Relaxed structures from a DFT study of Li on Mg's site in MgO (Fm-3m)

They can include metastable forms and reference structures, such as a clean host or a free molecule. Learned potentials proposed many of the starting structures, and made any amorphous part.

A periodic cell (LiMg79O80, charge +1, net moment 2 μB), relaxed in HSE06:
160
Lattice="4.2019 8.4039 -8.4039 8.4039 8.4039 4.2019 8.4039 -8.4039 4.2019" pbc="T T T"
Mg 4.195 6.311 -6.31
O 6.31 6.304 -6.301
Mg 6.301 8.403 -6.307
O 8.407 12.609 -6.299
Mg 12.6 -0.003 -4.194
O 8.4 2.109 -4.205
Mg 10.512 2.116 -4.194
O 2.1 4.198 -4.196
Mg 4.202 4.205 -4.204
O 6.299 4.199 -4.208
Mg 8.403 4.203 -4.206
O 10.504 4.205 -4.199
O 4.205 6.304 -4.2
Mg 6.299 6.301 -4.212
O 8.402 6.3 -4.203
Mg 10.501 6.293 -4.205
O 12.605 6.301 -4.198
O 6.305 8.408 -4.203
Mg 8.392 8.387 -4.206
O 10.502 8.383 -4.2
Mg 10.496 10.403 -4.209
O 8.416 10.506 -4.204
O 12.573 10.529 -4.204
O 10.479 12.636 -4.228
O 8.409 -0.008 -2.112
Mg 10.511 -0.003 -2.107
O 12.609 0.006 -2.097
O 2.101 2.098 -2.103
Mg 4.202 2.098 -2.105
O 6.304 2.096 -2.108
Mg 8.407 2.104 -2.101
O 10.502 2.109 -2.092
Mg 12.602 2.1 -2.102
O 14.71 2.104 -2.097
O 4.203 4.201 -2.103
Mg 6.301 4.192 -2.118
O 8.397 4.206 -2.097
Mg 10.499 4.2 -2.098
O 12.604 4.205 -2.097
Mg 14.697 4.194 -2.11
O 6.301 6.302 -2.117
Mg 8.403 6.299 -2.113
O 10.493 6.301 -2.093
Mg 12.588 6.299 -2.109
O 14.706 6.301 -2.091
O 8.4 8.401 -2.098
Mg 10.497 8.391 -2.094
O 12.599 8.406 -2.102
Mg 14.706 8.409 -2.102
O 16.813 8.393 -2.095
Mg 8.402 10.505 -2.096
O 10.499 10.527 -2.131
Mg 12.601 10.515 -2.105
O 14.703 10.503 -2.105
Mg 10.505 12.648 -2.07
O 12.595 12.61 -2.112
Mg 14.71 12.611 -2.102
Mg 6.293 6.296 -0.09
Mg 6.31 -2.103 0
O 8.403 -2.1 0.006
Mg 10.511 -2.092 0.011
O 2.11 0.006 -0.002
Mg 4.205 0 -0.005
O 6.307 -0.003 -0.006
Mg 8.409 0.002 0.002
O 10.503 0.008 0.008
Mg 12.603 0.001 -0.002
Mg 2.099 2.098 -0.002
O 4.208 2.101 -0.002
Mg 6.303 2.091 -0.012
O 8.395 2.103 0.003
Mg 10.501 2.1 0.001
O 12.606 2.105 0.004
Mg 14.697 2.093 -0.003
Mg 4.194 4.193 -0.011
O 6.297 4.212 0.001
Mg 8.403 4.201 0.002
O 10.495 4.205 0.007
Mg 12.589 4.192 0
O 14.709 4.213 -0.004
Mg 16.774 4.171 -0.003
O 8.369 6.301 0.027
Mg 10.495 6.301 0.007
O 12.586 6.304 -0.003
Mg 14.612 6.297 -0.011
O 16.842 6.277 -0.029
Mg 8.396 8.402 0.011
O 10.495 8.407 -0.003
Mg 12.592 8.41 -0.003
O 14.729 8.375 -0.008
Mg 16.849 8.436 -0.001
O 18.913 8.451 0.005
Mg 10.5 10.509 0.004
O 12.605 10.5 -0.008
Mg 14.71 10.507 -0.006
Li 19.079 6.484 0.164
Mg 6.304 -4.2 2.101
O 8.405 -4.201 2.102
Mg 10.503 -4.204 2.101
Mg 4.204 -2.104 2.099
O 6.304 -2.103 2.099
Mg 8.404 -2.103 2.102
O 10.506 -2.099 2.106
Mg 12.598 -2.1 2.087
O 4.206 0 2.1
Mg 6.303 -0.018 2.09
O 8.4 0.003 2.108
Mg 10.504 0.005 2.103
O 12.609 0.001 2.106
Mg 14.704 0.004 2.09
Mg 4.194 2.091 2.092
O 6.298 2.102 2.113
Mg 8.405 2.103 2.102
O 10.5 2.105 2.108
Mg 12.605 2.102 2.103
O 14.711 2.099 2.102
Mg 6.298 4.172 2.068
O 8.388 4.209 2.11
Mg 10.508 4.202 2.103
O 12.611 4.206 2.097
Mg 14.709 4.202 2.103
O 16.816 4.208 2.087
O 6.272 6.276 2.139
Mg 8.428 6.304 2.146
O 10.508 6.304 2.099
Mg 12.596 6.303 2.104
O 14.735 6.301 2.066
Mg 16.851 6.304 2.129
O 18.913 6.308 2.141
O 8.393 8.395 2.107
Mg 10.504 8.407 2.106
O 12.613 8.4 2.091
Mg 14.718 8.4 2.093
O 8.41 -6.296 4.203
Mg 8.403 -4.204 4.201
O 10.508 -4.199 4.203
Mg 10.497 -2.103 4.194
O 12.614 -2.103 4.204
Mg 8.407 -0.013 4.202
O 10.501 0.003 4.207
Mg 12.605 0.005 4.203
O 14.703 -0.028 4.226
Mg 10.508 2.107 4.202
O 12.61 2.098 4.202
Mg 14.707 2.105 4.207
O 16.806 2.099 4.2
Mg 8.435 4.244 4.203
O 10.513 4.2 4.2
Mg 12.61 4.203 4.201
O 14.711 4.205 4.195
Mg 16.807 4.202 4.209
O 8.446 6.308 4.208
Mg 10.517 6.312 4.21
O 12.617 6.305 4.193
Mg 12.574 -2.102 6.27
Mg 14.705 0.03 6.345
Mg 12.606 2.11 6.301
O 14.707 2.109 6.299
Mg 16.808 2.104 6.309
O 12.607 4.203 6.299

A periodic cell (LiMg79O80, net moment 1 μB), relaxed in HSE06:
160
Lattice="4.2019 8.4039 -8.4039 8.4039 8.4039 4.2019 8.4039 -8.4039 4.2019" pbc="T T T"
Mg 4.183 6.303 -6.325
O 6.309 6.303 -6.299
Mg 8.402 6.303 -6.302
Mg 6.299 8.4 -6.307
O 8.397 2.112 -4.202
Mg 10.508 2.108 -4.201
O 12.608 2.104 -4.2
O 2.099 4.198 -4.199
Mg 4.197 4.205 -4.207
O 6.3 4.202 -4.203
Mg 8.401 4.206 -4.202
O 10.505 4.206 -4.2
O 4.202 6.303 -4.201
Mg 6.297 6.303 -4.207
O 8.403 6.303 -4.201
Mg 10.5 6.303 -4.202
O 12.61 6.303 -4.195
O 6.3 8.404 -4.203
Mg 8.401 8.4 -4.202
O 10.505 8.401 -4.2
O 8.397 10.494 -4.202
Mg 10.509 10.498 -4.201
O 12.608 10.502 -4.2
O 10.493 12.569 -4.201
Mg 12.587 12.629 -4.201
Mg 12.587 16.785 -4.201
Mg 6.309 0.002 -2.1
O 8.402 -0.005 -2.107
Mg 10.505 -0.026 -2.127
O 12.605 0.001 -2.101
O 2.1 2.1 -2.101
Mg 4.201 2.101 -2.101
O 6.303 2.097 -2.105
Mg 8.406 2.105 -2.097
O 10.503 2.106 -2.097
Mg 12.601 2.096 -2.104
O 14.707 2.105 -2.097
O 4.2 4.2 -2.103
Mg 6.301 4.202 -2.102
O 8.4 4.203 -2.1
Mg 10.498 4.201 -2.099
O 12.608 4.207 -2.095
Mg 14.712 4.2 -2.101
O 16.805 4.208 -2.095
O 6.3 6.303 -2.103
Mg 8.399 6.303 -2.101
O 10.5 6.303 -2.101
Mg 12.586 6.303 -2.109
O 14.721 6.303 -2.076
O 8.4 8.403 -2.1
Mg 10.498 8.405 -2.099
O 12.608 8.399 -2.096
Mg 14.712 8.406 -2.102
O 16.805 8.399 -2.095
Mg 8.406 10.501 -2.097
O 10.503 10.5 -2.097
Mg 12.601 10.51 -2.104
O 14.707 10.502 -2.097
Mg 10.506 12.632 -2.127
O 12.605 12.605 -2.101
Mg 14.703 12.61 -2.105
Mg 6.304 -2.101 0.006
O 8.397 -2.101 0.01
Mg 10.509 -2.101 0.006
O 2.108 0.005 0
Mg 4.201 0.002 0
O 6.304 -0.004 -0.004
Mg 8.407 0.004 0.004
O 10.503 0.004 0.003
Mg 12.601 -0.003 -0.005
Mg 2.097 2.096 0.001
O 4.202 2.101 -0.001
Mg 6.303 2.105 0.004
O 8.4 2.1 0.001
Mg 10.5 2.096 -0.003
O 12.609 2.107 0
Mg 14.706 2.093 -0.001
Mg 4.206 4.198 -0.003
O 6.299 4.199 -0.003
Mg 8.395 4.204 0.006
O 10.499 4.2 0.002
Mg 12.585 4.192 0
O 14.722 4.229 0
Mg 16.84 4.159 0
Mg 6.305 6.303 -0.006
O 8.401 6.303 0
Mg 10.486 6.303 0.006
O 12.578 6.303 -0.001
Mg 14.585 6.303 -0.001
O 16.798 6.303 0.001
Li 19.097 6.303 0.005
Mg 8.395 8.402 0.006
O 10.499 8.406 0.002
Mg 12.585 8.415 0
O 14.721 8.378 0
Mg 16.839 8.447 0.001
O 18.896 8.441 0.001
Mg 10.5 10.51 -0.003
O 12.609 10.5 0
Mg 14.706 10.513 -0.001
O 4.203 -4.2 2.1
Mg 6.303 -4.202 2.102
O 8.403 -4.201 2.104
Mg 10.504 -4.204 2.101
O 6.303 -2.101 2.104
Mg 8.404 -2.101 2.104
O 10.503 -2.101 2.102
Mg 12.605 -2.101 2.097
O 4.203 -0.002 2.1
Mg 6.303 0 2.102
O 8.403 0 2.104
Mg 10.504 0.003 2.101
O 12.604 0.003 2.099
Mg 14.705 0 2.1
Mg 4.205 2.097 2.098
O 6.3 2.096 2.099
Mg 8.399 2.106 2.105
O 10.504 2.102 2.101
Mg 12.605 2.102 2.101
O 14.707 2.106 2.097
Mg 6.302 4.228 2.129
O 8.4 4.202 2.103
Mg 10.496 4.204 2.106
O 12.609 4.206 2.096
Mg 14.713 4.201 2.102
O 16.806 4.208 2.095
O 6.288 6.303 2.067
Mg 8.382 6.303 2.127
O 10.506 6.303 2.098
Mg 12.586 6.303 2.11
O 14.723 6.303 2.073
Mg 16.841 6.303 2.143
O 18.897 6.303 2.137
O 8.4 8.404 2.103
Mg 10.496 8.403 2.106
O 12.609 8.4 2.096
Mg 8.405 -4.204 4.203
O 10.506 -4.199 4.206
Mg 10.507 -2.101 4.196
O 12.598 -2.101 4.192
Mg 8.405 0.002 4.203
O 10.506 -0.003 4.206
Mg 12.609 0.004 4.199
O 14.703 0.003 4.199
Mg 10.501 2.106 4.203
O 12.606 2.101 4.201
Mg 14.707 2.097 4.206
O 16.804 2.102 4.203
O 10.511 4.197 4.202
Mg 12.605 4.201 4.202
O 14.708 4.206 4.198
Mg 16.811 4.198 4.206
O 8.456 6.303 4.204
Mg 10.502 6.303 4.204
O 12.613 6.303 4.196
Mg 12.636 -2.101 6.261
Mg 14.706 -0.026 6.331
Mg 12.609 2.105 6.3
O 14.704 2.106 6.301
Mg 16.803 2.096 6.307

A periodic cell (LiMg79O80, charge -1), relaxed in HSE06:
160
Lattice="4.2019 8.4039 -8.4039 8.4039 8.4039 4.2019 8.4039 -8.4039 4.2019" pbc="T T T"
Mg 4.168 6.303 -6.335
O 6.309 6.303 -6.296
Mg 6.297 8.401 -6.307
Mg 8.407 10.51 -6.299
O 8.397 2.108 -4.202
Mg 10.504 2.098 -4.202
O 2.1 4.196 -4.195
Mg 4.197 4.206 -4.207
O 6.301 4.202 -4.201
Mg 8.401 4.2 -4.202
O 10.504 4.205 -4.202
O 4.206 6.303 -4.195
Mg 6.296 6.303 -4.207
O 8.404 6.303 -4.2
Mg 10.504 6.303 -4.202
O 6.301 8.404 -4.201
Mg 8.401 8.406 -4.202
O 10.504 8.401 -4.202
O 8.397 10.498 -4.202
Mg 10.504 10.509 -4.202
O 10.504 12.55 -4.202
Mg 12.573 12.638 -4.202
O 8.401 0.002 -2.099
Mg 10.504 -0.032 -2.133
O 12.607 0.002 -2.099
O 2.1 2.1 -2.101
Mg 4.201 2.101 -2.101
O 6.302 2.1 -2.101
Mg 8.407 2.096 -2.104
O 10.504 2.108 -2.095
Mg 12.601 2.096 -2.105
O 14.706 2.101 -2.101
O 4.201 4.201 -2.101
Mg 6.302 4.201 -2.101
O 8.403 4.203 -2.101
Mg 10.503 4.2 -2.099
O 12.604 4.203 -2.101
Mg 14.711 4.205 -2.096
O 6.303 6.303 -2.102
Mg 8.402 6.303 -2.099
O 10.505 6.303 -2.102
Mg 12.607 6.303 -2.1
O 14.7 6.303 -2.107
Mg 16.84 6.303 -2.068
O 8.403 8.403 -2.102
Mg 10.503 8.406 -2.099
O 12.604 8.403 -2.101
Mg 14.711 8.401 -2.096
Mg 8.407 10.51 -2.104
O 10.504 10.498 -2.095
Mg 12.601 10.51 -2.105
O 14.706 10.505 -2.101
Mg 16.811 10.5 -2.097
Mg 10.504 12.638 -2.133
O 12.607 12.604 -2.099
Mg 14.701 12.609 -2.105
Mg 6.307 -2.101 -0.006
O 8.397 -2.101 0.007
Mg 10.504 -2.101 -0.003
O 2.107 0.006 0.001
Mg 4.201 0.002 0
O 6.302 0.001 0
Mg 8.408 -0.003 -0.005
O 10.504 0.006 0.007
Mg 12.601 -0.004 -0.005
Mg 2.096 2.097 0.002
O 4.201 2.102 0
Mg 6.303 2.106 0.004
O 8.403 2.101 0
Mg 10.503 2.097 -0.004
O 12.605 2.1 0.001
Mg 14.71 2.106 -0.001
Mg 4.206 4.206 0.006
O 6.302 4.196 -0.006
Mg 8.399 4.205 0.005
O 10.504 4.202 0.001
Mg 12.605 4.201 0.001
O 14.699 4.196 0
Mg 16.839 4.235 0
Mg 6.302 6.303 0.004
O 8.41 6.303 -0.006
Mg 10.499 6.303 0.007
O 12.604 6.303 -0.001
Mg 14.709 6.303 0
O 16.751 6.303 0
Li 18.908 6.303 0
Mg 8.399 8.401 0.005
O 10.504 8.404 0.001
Mg 12.605 8.406 0.001
O 14.699 8.41 0
Mg 16.839 8.372 0
Mg 20.976 8.372 0
O 18.908 8.46 0
Mg 10.503 10.51 -0.004
O 12.605 10.506 0.001
Mg 14.71 10.501 -0.001
O 6.302 6.303 2.045
O 4.202 -4.201 2.101
Mg 6.303 -4.204 2.099
O 8.403 -4.201 2.102
Mg 10.504 -4.203 2.101
Mg 4.2 -2.101 2.101
O 6.301 -2.101 2.102
Mg 8.404 -2.101 2.1
O 10.503 -2.101 2.103
Mg 12.605 -2.101 2.101
O 4.202 -0.001 2.101
Mg 6.303 0.002 2.099
O 8.403 -0.001 2.102
Mg 10.504 0.002 2.101
O 12.605 0.001 2.101
Mg 14.706 0.002 2.101
O 6.302 2.094 2.096
Mg 8.399 2.106 2.105
O 10.504 2.102 2.101
Mg 12.605 2.101 2.101
O 14.706 2.102 2.101
O 4.199 4.2 2.099
Mg 6.302 4.235 2.134
O 8.405 4.2 2.099
Mg 10.499 4.206 2.106
O 12.605 4.201 2.101
Mg 14.711 4.206 2.097
O 16.805 4.2 2.103
Mg 8.371 6.303 2.134
O 10.511 6.303 2.096
Mg 12.605 6.303 2.101
O 14.699 6.303 2.107
Mg 16.84 6.303 2.069
O 8.405 8.406 2.099
Mg 10.499 8.4 2.106
O 12.605 8.405 2.101
Mg 14.711 8.4 2.097
O 18.908 6.303 2.158
O 8.409 -6.296 4.202
Mg 8.405 -4.204 4.203
O 10.505 -4.202 4.202
O 8.402 -2.101 4.201
Mg 10.511 -2.101 4.207
O 12.6 -2.101 4.196
Mg 8.405 0.002 4.203
O 10.505 0.001 4.202
Mg 12.61 -0.004 4.208
O 14.706 0.006 4.196
O 8.409 2.094 4.202
Mg 10.5 2.106 4.204
O 12.605 2.1 4.202
Mg 14.707 2.097 4.206
O 16.807 2.101 4.202
O 10.511 4.196 4.203
Mg 12.605 4.201 4.202
O 14.706 4.202 4.201
Mg 16.811 4.205 4.197
O 8.459 6.303 4.202
Mg 10.501 6.303 4.202
O 12.607 6.303 4.203
O 12.603 0.002 6.301
Mg 14.706 -0.032 6.336
O 14.706 2.108 6.297
Mg 16.803 2.096 6.307

A periodic cell (LiMg79O80, net moment 1 μB), relaxed in DD-r2SCAN (33.3% exact exchange):
160
Lattice="4.1658 8.3316 -8.3316 8.3316 8.3316 4.1658 8.3316 -8.3316 4.1658" pbc="T T T"
Mg 4.148 6.249 -6.269
Mg 6.246 8.327 -6.252
O 6.256 6.249 -6.244
Mg 8.331 6.249 -6.248
O 8.326 2.097 -4.165
Mg 10.423 2.089 -4.165
O 2.082 4.163 -4.163
Mg 4.163 4.169 -4.171
O 6.247 4.166 -4.166
Mg 8.33 4.17 -4.166
O 10.417 4.169 -4.163
O 4.168 6.249 -4.164
Mg 6.245 6.249 -4.17
O 8.332 6.249 -4.165
Mg 10.412 6.249 -4.166
O 12.503 6.249 -4.159
O 6.247 8.332 -4.166
Mg 8.33 8.327 -4.166
O 10.417 8.328 -4.163
O 8.326 10.401 -4.165
Mg 10.423 10.408 -4.165
O 10.402 12.463 -4.165
Mg 12.479 12.518 -4.164
Mg 6.257 0.001 -2.083
O 8.331 -0.007 -2.089
Mg 10.417 -0.028 -2.11
O 12.499 0.001 -2.082
O 2.084 2.082 -2.082
Mg 4.166 2.082 -2.083
O 6.251 2.078 -2.087
Mg 8.336 2.088 -2.077
O 10.414 2.087 -2.079
Mg 12.495 2.078 -2.086
O 14.583 2.087 -2.078
O 4.166 4.163 -2.084
Mg 6.248 4.166 -2.084
O 8.33 4.167 -2.082
Mg 10.41 4.165 -2.081
O 12.501 4.171 -2.077
Mg 14.588 4.164 -2.082
O 16.662 4.173 -2.075
O 6.248 6.249 -2.085
Mg 8.329 6.249 -2.083
O 10.411 6.249 -2.083
Mg 12.478 6.249 -2.093
O 14.599 6.249 -2.053
Mg 6.248 8.332 -2.084
O 8.33 8.331 -2.082
Mg 10.41 8.333 -2.081
O 12.501 8.326 -2.077
Mg 14.588 8.333 -2.082
O 16.662 8.325 -2.075
Mg 8.336 10.409 -2.077
O 10.414 10.41 -2.079
Mg 12.495 10.419 -2.086
O 14.583 10.411 -2.078
Mg 10.417 12.525 -2.11
O 12.499 12.496 -2.082
Mg 14.578 12.502 -2.086
Mg 6.249 -2.083 0.007
O 8.326 -2.083 0.014
Mg 10.423 -2.083 0.005
O 2.091 0.006 0
Mg 4.167 0.001 0
O 6.252 -0.004 -0.004
Mg 8.337 0.006 0.006
O 10.413 0.003 0.003
Mg 12.494 -0.003 -0.005
Mg 2.081 2.079 0.001
O 4.167 2.083 0
Mg 6.25 2.087 0.005
O 8.33 2.082 0.001
Mg 10.411 2.077 -0.002
O 12.502 2.088 0
Mg 14.58 2.075 -0.001
Mg 16.697 4.104 0.001
Mg 4.171 4.16 -0.004
O 6.246 4.163 -0.003
Mg 8.325 4.168 0.007
O 10.41 4.163 0.002
Mg 12.477 4.153 0.001
O 14.6 4.197 0
Mg 6.256 6.249 -0.005
O 8.331 6.249 0
Mg 10.396 6.249 0.006
O 12.464 6.249 -0.001
Mg 14.436 6.249 -0.001
O 16.666 6.249 0.001
Li 18.961 6.249 0.003
Mg 8.325 8.33 0.007
O 10.41 8.334 0.002
Mg 12.477 8.345 0.001
O 14.6 8.301 0
Mg 20.811 8.311 0.002
Mg 16.697 8.394 0.001
O 18.733 8.366 0.001
Mg 10.412 10.42 -0.002
O 12.502 10.409 0
Mg 14.579 10.422 -0.001
O 4.168 -4.164 2.082
Mg 6.25 -4.166 2.084
O 8.333 -4.166 2.087
Mg 10.416 -4.168 2.083
O 6.25 -2.083 2.086
Mg 8.333 -2.083 2.087
O 10.414 -2.083 2.085
Mg 12.499 -2.083 2.079
O 4.168 -0.002 2.082
Mg 6.25 0 2.084
O 8.333 0 2.087
Mg 10.416 0.002 2.083
O 12.498 0.003 2.081
Mg 4.171 2.077 2.078
O 6.247 2.078 2.081
Mg 8.329 2.088 2.087
O 10.416 2.084 2.083
Mg 12.498 2.084 2.083
O 14.582 2.088 2.079
Mg 6.25 4.193 2.112
O 8.33 4.165 2.085
Mg 10.407 4.167 2.088
O 12.503 4.17 2.078
Mg 14.588 4.165 2.083
O 16.662 4.173 2.076
O 6.234 6.249 2.051
Mg 8.31 6.249 2.107
O 10.416 6.249 2.081
Mg 12.478 6.249 2.094
O 14.601 6.249 2.051
Mg 16.698 6.249 2.145
O 18.734 6.249 2.118
O 8.33 8.332 2.085
Mg 10.407 8.33 2.088
O 12.503 8.327 2.078
O 8.336 -6.245 4.168
Mg 8.334 -4.168 4.167
O 10.418 -4.162 4.171
Mg 10.416 -2.083 4.16
O 12.492 -2.083 4.153
Mg 8.334 0.002 4.167
O 10.418 -0.004 4.171
Mg 12.503 0.006 4.161
O 14.578 0.003 4.163
O 8.336 2.079 4.168
Mg 10.412 2.087 4.167
O 12.499 2.083 4.165
Mg 14.582 2.079 4.17
O 16.661 2.084 4.167
O 10.423 4.16 4.166
Mg 12.498 4.165 4.165
O 14.583 4.17 4.162
Mg 16.668 4.16 4.172
O 8.388 6.249 4.168
Mg 10.414 6.249 4.169
O 12.506 6.249 4.161
Mg 12.53 -2.083 6.188
Mg 12.502 2.089 6.244
O 14.579 2.087 6.247
Mg 14.582 -0.027 6.278
Mg 16.66 2.078 6.253

A periodic cell (LiMg79O80, charge -1), relaxed in DD-r2SCAN (33.3% exact exchange):
160
Lattice="4.1658 8.3316 -8.3316 8.3316 8.3316 4.1658 8.3316 -8.3316 4.1658" pbc="T T T"
Mg 4.132 6.249 -6.28
Mg 6.242 8.328 -6.252
O 8.331 4.167 -6.247
O 6.254 6.249 -6.242
Mg 8.329 6.249 -6.248
O 8.331 8.331 -6.248
Mg 8.334 10.42 -6.244
O 8.325 2.089 -4.165
Mg 10.413 2.08 -4.165
O 2.081 4.16 -4.158
Mg 4.16 4.17 -4.17
O 6.247 4.165 -4.164
Mg 8.328 4.164 -4.166
O 10.413 4.169 -4.165
Mg 12.498 4.164 -4.164
O 4.169 6.249 -4.158
Mg 6.241 6.249 -4.17
O 8.331 6.249 -4.164
Mg 10.413 6.249 -4.165
O 6.247 8.332 -4.164
Mg 8.328 8.333 -4.165
O 10.413 8.329 -4.165
Mg 12.498 8.333 -4.164
O 8.325 10.408 -4.165
Mg 10.413 10.417 -4.165
O 10.413 12.442 -4.165
Mg 12.464 12.529 -4.165
O 8.328 0.002 -2.08
Mg 10.413 -0.032 -2.114
O 12.498 0.002 -2.08
O 2.082 2.082 -2.082
Mg 4.164 2.083 -2.082
O 6.247 2.082 -2.082
Mg 8.334 2.078 -2.085
O 10.413 2.089 -2.076
Mg 12.492 2.078 -2.086
O 14.579 2.083 -2.082
O 4.164 4.165 -2.082
Mg 6.247 4.164 -2.082
O 8.33 4.167 -2.083
Mg 10.412 4.164 -2.08
O 12.495 4.166 -2.082
Mg 14.584 4.169 -2.077
O 6.249 6.249 -2.084
Mg 8.33 6.249 -2.08
O 10.414 6.249 -2.083
Mg 12.497 6.249 -2.081
O 14.573 6.249 -2.088
O 8.331 8.331 -2.083
Mg 10.412 8.333 -2.08
O 12.495 8.331 -2.082
Mg 14.584 8.328 -2.078
Mg 8.334 10.42 -2.085
O 10.413 10.408 -2.076
Mg 12.493 10.42 -2.086
O 14.579 10.415 -2.082
Mg 16.665 10.409 -2.078
Mg 10.413 12.529 -2.114
O 12.498 12.495 -2.08
Mg 14.574 12.501 -2.086
Mg 16.694 6.249 -2.05
Mg 6.252 -2.083 -0.005
O 8.324 -2.083 0.007
Mg 10.413 -2.083 -0.002
O 2.088 0.006 0.001
Mg 4.164 0.002 0.001
O 6.247 0 0
Mg 8.335 -0.003 -0.004
O 10.413 0.006 0.007
Mg 12.492 -0.004 -0.004
Mg 2.078 2.079 0.002
O 4.164 2.084 0.001
Mg 6.249 2.087 0.005
O 8.33 2.083 0.001
Mg 10.412 2.079 -0.003
O 12.496 2.082 0.001
Mg 14.583 2.087 0
Mg 4.169 4.17 0.006
O 6.248 4.16 -0.005
Mg 8.326 4.169 0.006
O 10.414 4.166 0.002
Mg 12.496 4.164 0.001
O 14.573 4.16 0.001
Mg 16.694 4.198 0.001
Mg 6.248 6.249 0.004
O 8.336 6.249 -0.005
Mg 10.408 6.249 0.007
O 12.494 6.249 0
Mg 14.582 6.249 0.001
O 16.606 6.249 0.001
Li 18.745 6.248 0.001
Mg 8.326 8.328 0.006
O 10.414 8.332 0.002
Mg 12.496 8.333 0.001
O 14.573 8.337 0.001
Mg 16.694 8.3 0.001
Mg 20.796 8.3 0.001
O 18.745 8.387 0.001
Mg 10.412 10.419 -0.003
O 12.496 10.415 0.001
Mg 14.583 10.41 0
O 6.248 6.249 2.028
Mg 6.248 -4.168 2.082
O 8.33 -4.165 2.085
Mg 10.414 -4.167 2.084
O 6.246 -2.083 2.085
Mg 8.331 -2.083 2.082
O 10.412 -2.083 2.086
Mg 12.496 -2.083 2.084
Mg 6.248 0.002 2.082
O 8.33 -0.001 2.085
Mg 10.414 0.002 2.084
O 12.496 0.001 2.084
Mg 14.579 0.002 2.084
O 6.247 2.077 2.078
Mg 8.326 2.088 2.087
O 10.413 2.084 2.084
Mg 12.496 2.083 2.084
O 14.579 2.084 2.084
O 4.162 4.164 2.082
Mg 6.247 4.198 2.116
O 8.332 4.164 2.082
Mg 10.408 4.17 2.088
O 12.496 4.165 2.084
Mg 14.584 4.169 2.079
O 16.66 4.164 2.086
Mg 8.298 6.249 2.116
O 10.42 6.249 2.079
Mg 12.496 6.249 2.084
O 14.572 6.249 2.089
Mg 16.694 6.249 2.052
O 18.745 6.249 2.139
O 8.332 8.334 2.082
Mg 10.408 8.328 2.088
O 12.496 8.333 2.084
Mg 14.584 8.328 2.079
O 8.336 -6.242 4.167
O 10.414 -4.166 4.166
O 8.329 -2.083 4.166
Mg 10.419 -2.083 4.172
O 12.491 -2.083 4.16
O 10.414 0 4.166
Mg 12.501 -0.004 4.172
O 14.579 0.006 4.16
O 8.336 2.077 4.167
Mg 10.409 2.087 4.168
O 12.496 2.082 4.167
Mg 14.58 2.079 4.171
O 16.662 2.083 4.167
O 10.42 4.16 4.167
Mg 12.496 4.164 4.166
O 14.579 4.166 4.166
Mg 16.666 4.169 4.162
O 8.386 6.249 4.167
Mg 10.41 6.249 4.167
O 12.498 6.249 4.168
O 12.494 0.002 6.248
O 14.579 2.089 6.244
Mg 14.579 -0.032 6.282
Mg 16.658 2.078 6.253
